Relaxed structures: Fm-3m BaO(100) on Fm-3m NaCl(100)

1 cell of BaO(100) on 1 of NaCl(100), with [01-1] along [011]; the film is strained by +0.6% and +0.6% in the plane and −0.2% along its normal. The learned potential PET-MAD placed the film on the substrate, for up to three pairs of terminations. DFT then relaxed up to 6 Å on each side of the interface, with the rest of the substrate held and the rest of the film rigid, and the same atoms of each slab alone.

The interface (7 Ba, 7 Cl, 7 Na and 7 O atoms), relaxed in r2SCAN+rVV10:
28
Lattice="3.9255 0 0 0 3.9255 0 0 0 50.4" pbc="T T F"
Cl 1.966 1.96 7.109
Na 0.003 3.925 7.215
Na 1.974 1.968 9.922
Cl 0.003 3.925 9.954
Na 0 0 12.721
Cl 1.963 1.963 12.721
Cl 0 0 15.496
Na 1.963 1.963 15.496
Na 0 0 18.272
Cl 1.963 1.963 18.272
Na 1.961 1.958 21.02
Cl 3.924 3.921 21.091
Cl 1.961 1.955 23.756
Na 3.924 3.916 24.049
Ba 1.96 1.939 26.833
O 3.923 3.913 26.828
O 1.959 1.942 29.53
Ba 3.923 3.901 29.537
Ba 1.96 1.939 32.29
O 3.923 3.902 32.29
O 1.96 1.939 35.043
Ba 3.923 3.902 35.043
Ba 1.96 1.939 37.796
O 3.923 3.902 37.796
O 1.951 1.943 40.621
Ba 0.001 3.906 40.564
O 3.917 3.893 43.147
Ba 1.959 1.938 43.279

The strained slab of Fm-3m BaO(100) alone (7 Ba and 7 O atoms), relaxed in r2SCAN+rVV10:
14
Lattice="3.9255 0 0 0 3.9255 0 0 0 30.24" pbc="T T F"
Ba 1.955 1.933 6.89
O 3.916 3.893 7.023
O 1.955 1.934 9.526
Ba 3.919 3.895 9.603
Ba 1.957 1.932 12.367
O 3.92 3.895 12.367
O 1.957 1.932 15.12
Ba 3.92 3.895 15.12
Ba 1.957 1.932 17.873
O 3.92 3.895 17.873
Ba 3.923 3.899 20.641
O 1.948 1.936 20.697
O 3.914 3.886 23.224
Ba 1.956 1.931 23.356
